Relaxed surfaces of K2Ba2Al3Li3As6 (P-4m2)

Miller indices refer to the conventional cell with roughly a = 4.2 Å, c = 21.0 Å. A slab's termination, or an adsorbate's site, needn't be the most stable one. Unless it was free, the lattice is the bulk crystal's, which may come from another functional.

A (001) slab (3 Al, 6 As, 2 Ba, 2 K and 3 Li atoms), relaxed in r2SCAN+rVV10:
16
Lattice="4.1581 0 0 0 4.1581 0 0 0 34.8401" pbc="T T F"
K 2.079 0 7.881
As 0 2.079 9.243
Li 0 0 10.714
Al 2.079 2.079 10.701
As 2.079 0 12.181
Ba 0 2.079 14.068
As 2.079 0 15.952
Al 0 0 17.42
Li 2.079 2.079 17.42
As 0 2.079 18.888
Ba 2.079 0 20.772
As 0 2.079 22.66
Li 0 0 24.126
Al 2.079 2.079 24.139
As 2.079 0 25.597
K 0 2.079 26.959

A (103) slab (9 Al, 18 As, 6 Ba, 6 K and 9 Li atoms), relaxed in r2SCAN+rVV10 with the first 18 atoms held:
48
Lattice="4.1581 0 0 0 24.6975 0 0 0 26.2558" pbc="T T F"
As 2.079 17.564 11.178
As 0 13.979 11.489
K 2.079 1.916 11.656
Al 2.079 23.148 12.037
Li 2.079 15.246 12.231
Ba 2.079 11.303 12.332
Al 2.079 7.345 12.424
As 0 24.411 12.776
As 2.079 20.824 13.086
As 0 8.619 13.17
As 2.079 5.031 13.479
Li 0 22.09 13.827
Ba 0 18.14 13.924
Al 0 14.196 14.025
Li 0 6.302 14.223
K 0 2.83 14.6
As 2.079 15.464 14.767
As 0 11.878 15.077
K 2.079 4.166 7.763
As 0 15.819 8.005
Li 2.079 17.069 8.443
Al 2.079 0.338 8.66
As 0 1.706 8.697
Ba 2.079 13.564 8.818
Al 2.079 9.294 9.064
As 0 10.608 9.126
As 2.079 22.793 9.517
As 2.079 7.027 9.866
Li 0 24.031 10.247
Al 0 16.288 10.348
Li 0 8.287 10.591
Ba 0 20.26 10.561
K 0 4.899 11.029
K 2.079 24.456 15.347
Li 2.079 13.148 15.754
Al 2.079 21.013 15.792
Ba 2.079 8.929 15.878
Al 2.079 5.209 16.11
As 0 22.249 16.492
As 2.079 18.68 16.635
As 0 6.549 16.789
As 2.079 2.934 17.081
Ba 0 16.226 17.309
Al 0 12.593 17.425
Li 0 19.9 17.457
Li 0 4.185 17.855
K 0 0.766 18.324
As 2.079 13.35 18.44

A (113) slab (12 Al, 24 As, 8 Ba, 8 K and 12 Li atoms), relaxed in r2SCAN+rVV10 with the first 30 atoms held:
64
Lattice="5.8805 0 0 2.9402 23.0686 0 0 0 25.841" pbc="T T F"
As 4.41 21.615 10.765
As 4.41 14.287 10.915
K 4.41 7.11 11.127
Al 2.94 3.963 11.416
Li 5.88 3.954 11.412
Ba 4.41 0.287 11.485
Ba 7.351 16.036 11.639
Li 2.94 19.696 11.562
Al 5.88 19.696 11.562
Li 2.94 12.369 11.712
Al 5.88 12.36 11.709
K 1.47 9.213 11.997
As 1.47 2.037 12.21
As 4.41 17.776 12.359
As 4.41 10.446 12.507
As 4.41 4.753 13.334
As 7.351 20.491 13.482
As 7.351 13.162 13.631
K 1.47 5.986 13.844
Li 2.94 2.83 14.129
Al 5.88 2.838 14.132
Ba 4.41 22.231 14.202
Al 2.94 18.572 14.279
Li 5.88 18.572 14.279
Al 2.94 11.236 14.425
Li 5.88 11.244 14.429
Ba 4.41 14.912 14.355
K 4.41 8.089 14.714
As 4.41 0.912 14.926
As 7.351 16.652 15.076
K 1.668 8.033 7.132
As 4.644 6.981 7.755
As 7.544 22.764 8.076
As 7.548 15.463 8.226
Li 3.01 5.213 8.564
Li 5.881 20.952 8.713
Ba 1.474 1.301 8.768
Al 5.664 5.257 8.941
Li 5.885 13.656 8.854
Ba 4.417 17.044 8.929
K 4.357 10.246 9.06
Al 8.521 20.974 9.173
Al 2.644 13.658 9.304
As 4.349 3.202 9.452
As 7.246 18.915 9.625
As 7.241 11.608 9.71
As 1.524 5.867 10.551
As 1.524 9.332 15.29
As 1.361 3.591 16.131
As 4.306 19.352 16.216
As 4.349 11.997 16.389
Al 2.644 1.541 16.537
Al 5.581 17.294 16.668
K 4.357 4.953 16.781
Al 5.664 9.942 16.9
Ba 7.357 21.223 16.912
Li 5.885 1.543 16.987
Ba 7.355 13.898 17.073
Li 2.94 17.315 17.128
Li 3.01 9.986 17.277
As 4.607 22.804 17.615
As 4.604 15.503 17.765
As 4.644 8.218 18.086
K 1.668 7.166 18.709

A (102) slab (9 Al, 18 As, 6 Ba, 6 K and 9 Li atoms), relaxed in r2SCAN+rVV10 with the first 18 atoms held:
48
Lattice="4.1581 0 0 0 22.8805 0 0 0 27.4488" pbc="T T F"
Al 2.079 3.995 11.774
As 2.079 21.226 11.801
As 2.079 10.721 12.166
As 0 5.359 12.306
Li 0 12.093 12.701
As 0 17.734 12.67
As 2.079 1.864 13.174
Li 2.079 19.102 13.204
K 0 8.722 13.618
Li 0 3.231 13.707
Ba 2.079 15.223 13.923
Ba 0 22.225 14.423
Al 2.079 11.329 14.635
K 2.079 5.846 14.728
Al 0 18.346 15.141
As 0 12.704 15.171
Al 2.079 2.484 15.647
As 2.079 19.715 15.675
K 0 9.633 6.899
As 0 6.365 7.809
Al 2.079 5.135 8.108
As 2.079 11.451 8.524
Li 0 12.91 8.673
As 0 18.943 8.984
Li 2.079 20.262 9.191
As 2.079 3.096 9.444
Li 0 4.577 9.857
K 2.079 8.105 10.129
Ba 2.079 16.747 10.116
Al 2.079 12.648 10.647
Ba 0 0.909 10.7
As 0 14.139 11.035
Al 0 19.828 11.201
As 2.079 9.182 16.153
As 0 3.825 16.385
Li 0 10.59 16.559
As 0 16.222 16.64
As 2.079 0.355 17.069
Li 2.079 17.62 17.065
Li 0 1.5 17.307
Ba 2.079 13.718 17.666
K 0 7.303 17.919
Ba 0 20.813 18.068
Al 2.079 10.268 18.336
Al 0 17.32 18.833
K 2.079 3.384 18.995
As 0 11.274 19.157
As 2.079 18.283 19.67

A (111) slab (12 Al, 24 As, 8 Ba, 8 K and 12 Li atoms), relaxed in r2SCAN+rVV10 with the first 29 atoms held:
64
Lattice="5.8805 0 0 2.9402 21.5174 0 0 0 29.0441" pbc="T T F"
Li 5.88 5.846 12.068
Al 2.94 5.855 12.069
Ba 4.41 17.192 12.149
As 7.351 19.058 12.406
As 1.47 0.451 12.808
Ba 4.41 2.316 13.065
Al 2.94 13.653 13.145
Li 5.88 13.662 13.146
As 1.47 4.192 13.324
As 4.41 7.104 13.725
K 1.47 8.426 13.908
Li 2.94 20.312 14.063
Al 5.88 20.312 14.063
K 4.41 10.68 14.219
As 7.351 12.002 14.401
As 4.41 14.915 14.803
Li 2.94 5.445 14.98
Al 5.88 5.454 14.982
Ba 7.351 16.79 15.061
As 4.41 18.656 15.319
As 4.41 0.049 15.72
Ba 1.47 1.915 15.978
Li 2.94 13.26 16.059
Al 5.88 13.251 16.057
As 4.41 3.79 16.236
As 1.47 6.703 16.638
K 4.41 8.025 16.82
Al 2.94 19.91 16.976
Li 5.88 19.91 16.976
K 1.606 9.055 7.306
K 4.278 11.841 7.726
As 4.598 7.89 7.789
As 7.162 12.903 8.458
Li 2.971 6.36 8.972
Al 5.614 6.537 9.376
As 4.607 0.884 9.915
Li 2.909 14.035 10.011
Ba 1.461 2.654 10.168
As 4.337 4.625 10.369
Al 6.141 13.757 10.353
As 1.515 7.483 10.773
K 4.384 9.053 10.898
Li 5.913 20.808 11.006
K 7.37 10.909 11.125
As 4.363 12.462 11.438
Al 8.556 20.954 11.407
As 7.423 15.324 11.842
As 4.52 11.594 17.406
K 1.56 10.252 17.517
Al 2.675 4.81 17.645
As 7.305 14.484 17.724
Li 5.915 4.951 18.046
Ba 4.414 16.41 18.001
As 7.394 18.295 18.249
As 4.32 21.177 18.633
Al 3.214 13.178 18.812
Ba 4.403 1.604 18.865
As 1.663 3.356 19.127
Li 5.855 12.97 19.236
Al 5.609 19.311 19.624
Li 2.964 19.441 20.076
As 4.178 14.201 20.64
Ba 7.359 16.046 20.954
As 4.635 17.869 21.14

A (100) slab (9 Al, 18 As, 6 Ba, 6 K and 9 Li atoms), relaxed in r2SCAN+rVV10 with the first 24 atoms held:
48
Lattice="4.1581 0 0 0 21.3156 0 0 0 28.2744" pbc="T T F"
Al 0 0 12.058
As 2.079 1.469 12.058
As 2.079 5.246 12.058
Li 0 6.713 12.058
K 2.079 9.52 12.058
As 2.079 13.13 12.058
Li 0 14.603 12.058
Ba 2.079 17.963 12.058
Li 2.079 0 14.137
Ba 0 3.352 14.137
Al 2.079 6.722 14.137
As 0 8.186 14.137
K 0 11.796 14.137
Al 2.079 14.594 14.137
As 0 16.07 14.137
As 0 19.847 14.137
Al 0 0 16.216
As 2.079 1.469 16.216
As 2.079 5.246 16.216
Li 0 6.713 16.216
K 2.079 9.52 16.216
As 2.079 13.13 16.216
Li 0 14.603 16.216
Ba 2.079 17.963 16.216
K 2.079 9.576 7.521
Li 0 14.199 7.735
Li 0 6.242 7.855
As 2.079 12.915 7.932
As 2.079 4.97 8.129
Ba 2.079 17.966 8.421
Al 2.079 6.664 9.838
As 0 8.169 9.767
Al 2.079 14.379 9.831
As 0 15.956 9.808
Ba 0 3.509 10.049
K 0 11.625 9.993
As 0 19.864 10.019
Li 2.079 21.237 10.035
Al 2.079 14.788 18.012
Al 2.079 6.846 18.081
As 0 19.738 18.125
Ba 0 3.2 18.219
Li 2.079 21.137 18.165
As 0 7.996 18.621
K 0 12.001 18.693
As 0 15.812 18.693
Al 0 0.104 19.883
As 2.079 1.332 20.359

A (101) slab (9 Al, 18 As, 6 Ba, 6 K and 9 Li atoms), relaxed in r2SCAN+rVV10 with the first 20 atoms held:
48
Lattice="4.1581 0 0 0 21.7174 0 0 0 28.0754" pbc="T T F"
Al 2.079 13.926 11.73
As 2.079 4.353 11.981
As 0 15.374 12.013
Li 0 5.793 12.262
As 0 19.081 12.736
K 2.079 8.548 12.8
Li 2.079 20.523 13.017
As 2.079 12.091 13.491
Ba 0 2.096 13.659
Li 0 13.536 13.773
Al 2.079 5.403 14.304
Ba 2.079 16.835 14.416
As 0 6.84 14.585
Al 0 20.125 15.058
K 0 10.383 15.276
As 2.079 21.567 15.339
Al 2.079 13.129 15.812
As 2.079 3.556 16.062
As 0 14.578 16.094
Li 0 4.996 16.343
As 2.079 4.847 8.099
Li 0 6.184 8.062
K 2.079 9.583 8.395
Li 2.079 20.932 8.808
As 0 19.577 8.877
As 2.079 12.827 9.535
Li 0 14.191 9.597
Ba 0 2.957 9.67
Al 2.079 6.19 10.094
As 0 7.7 10.297
Ba 2.079 17.698 10.411
Al 0 20.871 10.895
As 2.079 0.627 11.171
K 0 11.094 11.203
As 0 18.28 16.902
K 2.079 7.774 17.058
Li 2.079 19.743 17.082
Ba 0 1.336 17.641
As 2.079 11.258 17.679
Li 0 12.734 17.847
Al 2.079 4.696 18.238
Ba 2.079 16.016 18.389
Al 0 19.715 18.887
As 0 5.699 18.997
As 2.079 20.819 19.536
Al 2.079 12.706 19.68
K 0 9.887 19.94
As 0 13.844 20.269

A (201) slab (15 Al, 30 As, 10 Ba, 10 K and 15 Li atoms), relaxed in r2SCAN+rVV10 with the first 33 atoms held:
80
Lattice="4.1581 0 0 0 42.8335 0 0 0 27.8488" pbc="T T F"
Ba 0 24.35 11.855
As 2.079 4.817 12.038
Li 0 6.278 12.181
Al 2.079 27.703 12.182
As 0 29.16 12.324
K 2.079 9.071 12.453
K 0 32.753 12.674
As 2.079 12.664 12.804
Li 0 14.13 12.947
Al 2.079 35.538 12.946
As 0 37.007 13.089
Ba 2.079 17.475 13.273
As 0 40.766 13.456
Al 0 20.811 13.598
Li 2.079 42.228 13.598
As 2.079 22.273 13.741
Ba 0 2.731 13.924
As 2.079 26.032 14.108
Al 2.079 6.085 14.251
Li 0 27.493 14.25
As 0 7.542 14.393
K 2.079 30.286 14.523
K 0 11.134 14.744
As 2.079 33.879 14.873
Al 2.079 13.919 15.015
Li 0 35.345 15.016
As 0 15.388 15.158
Ba 2.079 38.69 15.342
As 0 19.147 15.525
Li 2.079 20.609 15.668
Al 0 42.026 15.668
As 2.079 0.655 15.81
Ba 0 23.946 15.993
K 2.079 9.545 7.932
Li 0 6.25 7.977
As 2.079 4.93 8.117
Li 0 14.159 8.618
As 2.079 12.889 8.69
Li 2.079 42.293 9.313
As 0 40.894 9.483
Ba 2.079 17.807 9.628
Ba 0 3.18 9.881
Al 2.079 6.438 9.995
As 0 7.966 10.041
K 2.079 30.9 10.146
Li 0 27.467 10.179
As 2.079 26.187 10.298
K 0 11.365 10.584
Al 2.079 14.142 10.717
As 2.079 34.254 10.825
Li 0 35.649 10.77
As 0 15.726 10.871
Ba 2.079 39.22 11.315
As 0 19.585 11.423
Al 0 42.321 11.441
As 2.079 1.001 11.532
Li 2.079 20.902 11.584
Al 2.079 27.411 16.138
As 2.079 4.426 16.284
Li 0 5.895 16.359
K 2.079 8.763 16.687
As 0 28.504 16.788
Al 2.079 35.362 16.807
As 2.079 12.234 17.027
Li 0 13.72 17.066
K 0 32.569 17.209
Ba 2.079 17.161 17.375
As 0 40.285 17.432
Al 0 20.64 17.523
As 0 36.341 17.578
Li 2.079 41.665 17.603
Ba 0 2.13 17.98
As 2.079 21.859 17.968
Al 2.079 5.922 18.22
As 0 7.032 18.866
Al 2.079 13.882 18.864
K 0 10.958 19.384
As 0 15.052 19.376
Al 0 41.765 19.351
As 2.079 0.119 19.939

A (112) slab (12 Al, 24 As, 8 Ba, 8 K and 12 Li atoms), relaxed in r2SCAN+rVV10:
64
Lattice="5.8805 0 0 0 22.1119 0 0 0 26.5323" pbc="T T F"
K 3.626 13.28 6.736
Li 2.88 5.604 7.748
As 4.72 0.221 8.021
Al 0.344 5.142 8.027
As 0.693 13.636 8.075
Ba 1.693 1.809 8.342
Li 3.072 20.589 8.877
As 4.312 4.001 9.014
As 4.759 15.19 9.056
Al 5.68 20.726 9.391
As 1.56 6.778 9.63
Ba 1.581 16.738 9.566
K 4.484 8.042 9.872
Li 2.847 13.507 9.952
As 4.43 18.696 10.038
K 1.367 10.304 10.236
Al 5.748 13.354 10.333
Al 2.94 5.025 10.843
Li 5.865 5.049 10.824
As 1.629 21.515 10.803
As 4.264 11.486 10.953
Ba 4.501 1.488 11.286
As 1.458 3.212 11.834
Li 0.106 19.692 11.89
Al 3.062 19.733 11.865
As 1.505 14.28 11.98
Ba 4.54 16.145 12.475
As 4.399 6.049 12.669
Al 2.913 12.413 12.876
Li 5.851 12.384 12.901
As 1.591 17.928 12.887
K 1.455 7.31 12.982
Li 2.91 4.254 13.631
K 4.395 9.328 13.551
As 4.532 20.823 13.645
Al 5.853 4.226 13.656
As 1.459 10.589 13.863
Ba 1.6 0.494 14.057
As 4.446 2.358 14.552
Li 3.047 19.058 14.643
As 4.398 13.427 14.698
Al 0.122 19.017 14.668
Ba 1.561 15.15 15.246
As 1.323 5.152 15.58
Al 0 11.613 15.69
Li 2.925 11.589 15.708
As 4.569 17.236 15.729
Al 2.808 3.284 16.199
K 4.308 6.334 16.296
As 1.49 20.054 16.495
Li 5.788 3.131 16.58
K 1.544 8.597 16.66
As 4.5 9.861 16.903
Ba 4.521 22.012 16.967
Al 2.74 18.025 17.141
As 1.819 1.448 17.476
As 1.372 12.637 17.518
Li 0.131 18.161 17.655
Ba 4.633 14.83 18.19
As 3.633 3.002 18.458
Al 3.284 11.496 18.506
As 1.78 16.417 18.511
Li 5.82 11.034 18.785
K 0.686 3.358 19.796

A (203) slab (18 Al, 36 As, 12 Ba, 12 K and 18 Li atoms), relaxed in r2SCAN+rVV10 with the first 40 atoms held:
96
Lattice="4.1581 0 0 0 44.4188 0 0 0 28.8167" pbc="T T F"
As 2.079 34.227 12.11
Li 0 5.275 12.303
Al 2.079 27.493 12.305
Al 0 20.458 12.413
Li 2.079 42.667 12.413
Al 2.079 13.422 12.521
Li 0 35.64 12.523
As 0 28.898 12.716
As 2.079 21.868 12.826
As 0 14.839 12.935
K 2.079 7.969 13.091
Ba 0 1.466 13.354
Ba 2.079 38.866 13.467
K 0 32.362 13.73
As 2.079 25.492 13.886
As 0 18.464 13.996
As 2.079 11.434 14.105
Al 2.079 4.7 14.301
Li 0 26.901 14.298
Li 2.079 19.874 14.408
Al 0 42.083 14.408
Li 0 12.847 14.519
Al 2.079 35.048 14.516
As 0 6.105 14.712
As 2.079 43.493 14.821
As 0 36.465 14.931
K 2.079 29.595 15.087
Ba 0 23.091 15.35
Ba 2.079 16.073 15.462
K 0 9.569 15.726
As 2.079 2.699 15.882
As 0 40.09 15.991
As 2.079 33.059 16.1
Li 0 4.107 16.294
Al 2.079 26.325 16.296
Al 0 19.29 16.404
Li 2.079 41.499 16.404
Al 2.079 12.255 16.511
Li 0 34.473 16.514
As 0 27.73 16.707
As 2.079 4.668 8.117
Li 0 6.001 8.171
As 2.079 35.612 8.177
As 0 42.096 8.249
Li 2.079 43.46 8.291
Li 0 36.958 8.446
K 2.079 9.386 8.808
Ba 0 2.678 9.527
K 0 33.648 9.478
Ba 2.079 40.096 9.622
As 2.079 26.456 10.13
Al 2.079 5.849 10.204
As 2.079 12.516 10.239
As 0 19.387 10.256
Li 2.079 20.721 10.338
Li 0 27.627 10.298
Li 0 13.869 10.424
Al 0 43.174 10.385
As 0 7.334 10.53
Al 2.079 36.259 10.501
K 2.079 30.404 10.69
As 2.079 0.212 10.772
As 0 37.695 10.993
Ba 2.079 17.332 11.549
Ba 0 24.349 11.453
K 0 10.644 11.74
As 2.079 3.878 12.007
As 0 41.242 12.147
As 2.079 20.666 16.89
As 0 13.652 16.997
Ba 0 0.293 17.212
K 2.079 6.818 17.233
Ba 2.079 37.668 17.321
As 2.079 24.195 17.713
As 0 17.223 18.036
K 0 31.412 18.014
Al 2.079 3.666 18.133
Al 0 41.269 18.146
As 2.079 10.181 18.202
Li 0 25.578 18.28
Al 2.079 34.24 18.29
Li 2.079 18.651 18.388
Li 0 11.627 18.514
As 2.079 42.288 18.932
As 0 4.581 19.003
As 0 35.321 19.007
Ba 0 21.879 19.317
Ba 2.079 14.884 19.383
K 2.079 27.999 19.589
Al 2.079 24.785 20.065
Al 0 18.407 20.172
K 0 8.566 20.301
Al 2.079 11.443 20.312
As 0 12.486 21.049
As 2.079 19.394 20.973
As 0 25.468 21.062

A (102) slab (9 Al, 18 As, 6 Ba, 6 K and 9 Li atoms), relaxed in r2SCAN+rVV10 with the first 19 atoms held:
48
Lattice="4.1581 0 0 0 22.8805 0 0 0 27.2092" pbc="T T F"
Ba 0 22.225 11.562
Al 2.079 11.329 11.774
K 2.079 5.846 11.867
As 0 12.704 12.31
Al 0 18.346 12.28
Al 2.079 2.484 12.786
As 2.079 19.715 12.814
As 2.079 9.209 13.179
As 0 3.847 13.318
Li 0 10.581 13.714
As 0 16.222 13.683
As 2.079 0.353 14.187
Li 2.079 17.591 14.217
K 0 7.21 14.63
Li 0 1.72 14.72
Ba 2.079 13.712 14.935
Ba 0 20.714 15.435
Al 2.079 9.817 15.647
K 2.079 4.335 15.74
K 2.079 7.508 7.614
As 0 13.834 8.074
Al 2.079 12.565 8.199
Al 0 19.746 8.846
As 2.079 21.015 8.777
As 0 5.244 9.001
Al 2.079 3.888 9.194
As 2.079 10.436 9.389
Li 0 11.821 9.815
As 0 17.558 9.958
As 2.079 1.813 10.377
Li 2.079 18.905 10.384
Ba 2.079 15.194 10.702
K 0 8.574 10.791
Li 0 3.12 10.881
Al 0 16.734 16.128
As 0 11.185 16.262
Al 2.079 1.041 16.721
As 2.079 18.101 16.808
As 2.079 7.768 17.109
As 0 2.362 17.317
Li 0 8.961 17.533
As 0 14.726 17.661
Li 2.079 15.98 18.097
As 2.079 21.769 18.067
Ba 2.079 12.423 18.392
K 0 5.677 18.54
Li 0 0.251 18.634
Ba 0 19.549 18.875

A (101) slab (9 Al, 18 As, 6 Ba, 6 K and 9 Li atoms), relaxed in r2SCAN+rVV10 with the first 19 atoms held:
48
Lattice="4.1581 0 0 0 21.7174 0 0 0 29.0798" pbc="T T F"
K 0 11.179 12.199
As 2.079 0.646 12.262
Al 2.079 13.926 12.735
As 2.079 4.353 12.986
As 0 15.374 13.017
Li 0 5.793 13.267
As 0 19.081 13.741
K 2.079 8.548 13.804
Li 2.079 20.523 14.022
As 2.079 12.091 14.495
Ba 0 2.096 14.664
Li 0 13.536 14.777
Al 2.079 5.403 15.309
Ba 2.079 16.835 15.421
As 0 6.84 15.589
Al 0 20.125 16.062
K 0 10.383 16.28
As 2.079 21.567 16.344
Al 2.079 13.129 16.816
As 2.079 0.863 7.887
Al 0 21.378 8.261
As 2.079 5.029 9.086
Li 0 6.384 9.165
K 2.079 9.583 9.413
As 0 19.556 9.905
Li 2.079 21.021 10.018
Ba 0 2.764 10.201
As 2.079 12.878 10.51
Li 0 14.265 10.588
Al 2.079 6.213 11.183
As 0 7.765 11.372
Ba 2.079 17.692 11.496
Al 0 20.91 12
As 2.079 3.549 17.046
As 0 14.563 17.136
Li 0 5.027 17.406
As 0 18.349 17.83
Li 2.079 19.645 18.033
K 2.079 7.649 18.149
Ba 0 1.535 18.453
As 2.079 11.265 18.722
Li 0 12.738 18.856
Ba 2.079 16.167 19.251
Al 2.079 4.465 19.36
As 0 5.514 20.055
Al 2.079 12.821 20.638
K 0 10.005 20.964
As 0 13.903 21.29

A (101) slab (9 Al, 18 As, 6 Ba, 6 K and 9 Li atoms), relaxed in r2SCAN+rVV10 with the first 19 atoms held:
48
Lattice="4.1581 0 0 0 21.7174 0 0 0 29.0798" pbc="T T F"
K 0 11.179 12.199
As 2.079 0.646 12.262
Al 2.079 13.926 12.735
As 2.079 4.353 12.986
As 0 15.374 13.017
Li 0 5.793 13.267
As 0 19.081 13.741
K 2.079 8.548 13.804
Li 2.079 20.523 14.022
As 2.079 12.091 14.495
Ba 0 2.096 14.664
Li 0 13.536 14.777
Al 2.079 5.403 15.309
Ba 2.079 16.835 15.421
As 0 6.84 15.589
Al 0 20.125 16.062
K 0 10.383 16.28
As 2.079 21.567 16.344
Al 2.079 13.129 16.816
As 2.079 0.868 7.886
Al 0 21.38 8.256
As 2.079 5.029 9.092
Li 0 6.372 9.162
K 2.079 9.562 9.413
As 0 19.558 9.902
Li 2.079 21.024 10.015
Ba 0 2.776 10.199
As 2.079 12.88 10.514
Li 0 14.252 10.587
Al 2.079 6.22 11.183
As 0 7.765 11.376
Ba 2.079 17.696 11.493
Al 0 20.91 11.998
As 2.079 3.563 17.057
As 0 14.557 17.143
Li 0 5.039 17.415
As 0 18.344 17.833
Li 2.079 19.648 18.034
K 2.079 7.635 18.127
Ba 0 1.558 18.466
As 2.079 11.247 18.719
Li 0 12.716 18.851
Ba 2.079 16.17 19.252
Al 2.079 4.477 19.39
As 0 5.572 20.039
Al 2.079 12.804 20.619
K 0 9.9 20.922
As 0 13.876 21.294

A (302) slab (24 Al, 48 As, 16 Ba, 16 K and 24 Li atoms), relaxed in r2SCAN+rVV10 with the first 54 atoms held:
128
Lattice="4.1581 0 0 0 64.4853 0 0 0 28.8789" pbc="T T F"
Li 0 6.121 12.213
K 0 54.24 12.181
Ba 2.079 38.951 12.289
Ba 0 24.194 12.466
Al 2.079 57.015 12.542
K 2.079 8.904 12.575
Al 0 42.275 12.721
As 0 58.479 12.732
Al 2.079 27.535 12.901
As 2.079 43.732 12.911
As 2.079 12.484 13.04
As 0 28.987 13.09
Li 0 13.944 13.23
As 0 62.224 13.219
As 2.079 47.477 13.398
Li 2.079 63.681 13.409
K 0 32.567 13.555
Li 0 48.932 13.587
Ba 2.079 17.277 13.664
Ba 0 2.52 13.841
Al 2.079 35.341 13.916
K 2.079 51.716 13.949
Al 0 20.601 14.096
As 0 36.805 14.107
Al 2.079 5.861 14.275
As 2.079 22.058 14.285
As 2.079 55.295 14.415
As 0 7.313 14.464
As 0 40.55 14.594
Li 0 56.756 14.605
As 2.079 25.803 14.772
Li 2.079 42.007 14.783
K 0 10.893 14.93
Li 0 27.258 14.962
Ba 2.079 60.088 15.038
Ba 0 45.331 15.215
Al 2.079 13.667 15.291
K 2.079 30.042 15.324
As 0 15.131 15.481
Al 0 63.413 15.47
Al 2.079 48.673 15.65
As 2.079 0.384 15.66
As 2.079 33.622 15.789
As 0 50.124 15.839
As 0 18.877 15.968
Li 0 35.082 15.979
As 2.079 4.129 16.147
Li 2.079 20.333 16.158
Li 0 5.584 16.336
K 0 53.704 16.304
Ba 2.079 38.415 16.412
Ba 0 23.658 16.59
K 2.079 8.368 16.698
Al 2.079 56.479 16.665
Li 0 6.189 8.029
K 2.079 9.529 8.088
As 2.079 4.881 8.157
As 2.079 12.814 8.938
Li 0 14.123 8.887
Li 2.079 63.819 9.182
As 0 62.476 9.344
As 2.079 21.723 9.386
Li 0 49.081 9.378
As 2.079 47.735 9.497
K 2.079 52.479 9.501
Ba 2.079 17.828 9.844
Ba 0 3.135 9.864
Al 2.079 6.346 10.055
Al 0 20.835 10.12
As 0 7.86 10.155
As 2.079 55.823 10.391
Li 0 57.202 10.382
Li 2.079 42.31 10.597
As 0 40.925 10.68
K 0 11.27 10.8
Li 0 27.363 10.896
Al 2.079 14.064 10.987
As 2.079 26.092 10.99
K 2.079 30.757 10.967
Ba 2.079 60.703 10.983
As 0 15.629 11.169
Ba 0 45.936 11.196
Al 0 63.898 11.269
Al 2.079 49.198 11.411
As 2.079 0.899 11.457
As 0 50.726 11.505
As 2.079 34.136 11.742
Li 0 35.508 11.774
As 0 19.264 12.015
Li 2.079 20.838 11.991
As 2.079 4.69 12.142
Al 2.079 27.104 16.855
Al 0 41.592 16.861
As 0 57.95 16.92
As 2.079 11.908 17.237
As 2.079 43.207 17.152
Li 0 13.394 17.332
As 0 61.684 17.441
As 0 28.183 17.534
Li 2.079 63.155 17.513
As 2.079 46.974 17.585
Ba 2.079 16.769 17.728
Al 2.079 35.028 17.782
Li 0 48.454 17.776
Ba 0 2.037 17.86
Al 0 20.309 17.978
K 0 32.221 18.071
Al 2.079 5.435 18.239
K 2.079 51.209 18.233
As 2.079 21.471 18.538
As 0 35.966 18.593
As 0 39.943 18.593
As 2.079 54.713 18.64
Li 0 56.184 18.741
As 0 6.5 18.903
Li 2.079 41.247 18.958
Ba 0 44.802 18.981
Ba 2.079 59.498 19.085
Al 2.079 13.475 19.154
Al 0 63.263 19.306
K 0 10.611 19.535
As 0 14.638 19.678
Al 2.079 48.248 19.694
As 2.079 64.401 19.895
As 0 49.337 20.348
Al 2.079 56.261 20.565
K 0 53.422 20.965
As 0 57.422 21.098
